Relaxed point defects in ScPd15Cu4 (P4/mmm)

Each is one defect in a periodic cell, named by the atoms that it adds and removes. Nearby atoms may have rearranged, and its site needn't be the most stable one. Unless it was free, the lattice is the bulk crystal's, which may come from another functional.

One interstitial Cl atom (ClCu20Pd75Sc5), relaxed in r2SCAN with the lattice free:
101
Lattice="-3.8833 -7.7485 0.0023 11.6526 3.8729 -0.0021 23.3033 7.7408 19.5218" pbc="T T T"
Pd 0.078 -5.788 1.746
Pd 7.691 -1.964 1.731
Pd 5.78 -3.915 1.985
Pd 1.944 -3.846 2.004
Pd 3.881 -1.95 1.979
Pd 5.795 -0.012 1.987
Pd 9.724 -0.01 1.981
Pd 7.713 1.941 1.992
Pd 11.658 1.955 1.985
Pd 13.638 3.908 1.994
Pd 1.699 -5.743 3.983
Cu 3.823 -3.927 4.011
Pd 5.738 -2.042 3.978
Pd 10.466 -1.923 3.977
Cl 8.213 -1.826 4.017
Cu 4.004 -0.164 4.025
Cu 11.729 0.244 4.013
Cu 7.512 0.343 4.02
Pd 9.643 1.908 3.975
Pd 13.654 1.971 3.974
Cu 11.57 3.601 4.033
Pd 5.778 -3.918 5.992
Pd 9.72 -0.011 5.976
Pd 13.59 0.02 5.975
Pd 11.651 1.94 6.001
Pd 15.527 1.91 5.981
Pd 7.718 1.956 5.976
Pd 13.631 3.893 5.967
Pd 17.455 3.858 6.01
Pd 11.732 -1.93 6.198
Pd 7.684 -1.981 6.251
Pd 9.736 -1.942 7.943
Cu 11.657 0.034 7.92
Cu 15.519 -0.01 7.906
Pd 9.684 1.919 7.902
Pd 13.601 1.942 7.905
Cu 11.641 3.811 7.936
Cu 15.532 3.84 7.924
Cu 19.418 3.899 7.924
Pd 17.396 1.905 7.962
Pd 17.537 5.812 7.959
Pd 11.666 -1.944 9.81
Pd 13.592 0.005 9.817
Pd 17.469 -0.027 9.816
Pd 11.646 1.925 9.81
Pd 15.514 1.926 9.838
Pd 19.411 1.923 9.787
Pd 13.588 3.864 9.812
Pd 17.476 3.86 9.821
Pd 21.362 3.868 9.808
Pd 19.426 5.804 9.835
Cu 11.649 -0.013 11.709
Cu 15.532 -0.009 11.718
Pd 13.577 1.933 11.706
Pd 17.481 1.923 11.693
Pd 21.357 1.927 11.683
Cu 15.531 3.868 11.709
Cu 19.418 3.857 11.704
Pd 17.475 5.804 11.699
Pd 21.365 5.796 11.7
Cu 23.3 7.742 11.7
Pd 13.588 -0.007 13.589
Pd 17.476 -0.011 13.585
Pd 15.534 1.929 13.585
Pd 19.419 1.926 13.585
Pd 23.298 1.926 13.585
Pd 17.474 3.863 13.588
Pd 21.359 3.86 13.586
Pd 19.417 5.799 13.585
Pd 23.298 5.801 13.59
Pd 25.241 7.741 13.586
Cu 15.533 -0.008 15.469
Pd 17.475 1.919 15.494
Pd 21.358 1.927 15.499
Pd 25.244 1.933 15.49
Cu 19.416 3.861 15.471
Cu 23.301 3.864 15.473
Pd 21.361 5.801 15.489
Pd 25.242 5.803 15.489
Cu 23.3 7.739 15.473
Cu 27.185 7.738 15.47
Pd 17.473 -0.021 17.402
Pd 19.413 1.923 17.404
Pd 23.308 1.932 17.398
Pd 21.358 3.872 17.399
Pd 25.245 3.874 17.398
Pd 23.3 5.802 17.401
Pd 27.178 5.796 17.392
Pd 25.244 7.733 17.396
Pd 29.128 7.737 17.378
Pd 31.077 9.679 17.383
Pd 21.366 1.929 19.401
Sc 23.301 3.897 19.433
Pd 29.092 5.793 19.396
Sc 23.301 7.7 19.426
Sc 27.186 7.725 19.43
Sc 31.069 7.759 19.428
Pd 29.174 9.68 19.39
Sc 27.18 3.867 19.456
Pd 25.249 5.809 19.46
Pd 32.993 9.671 19.463
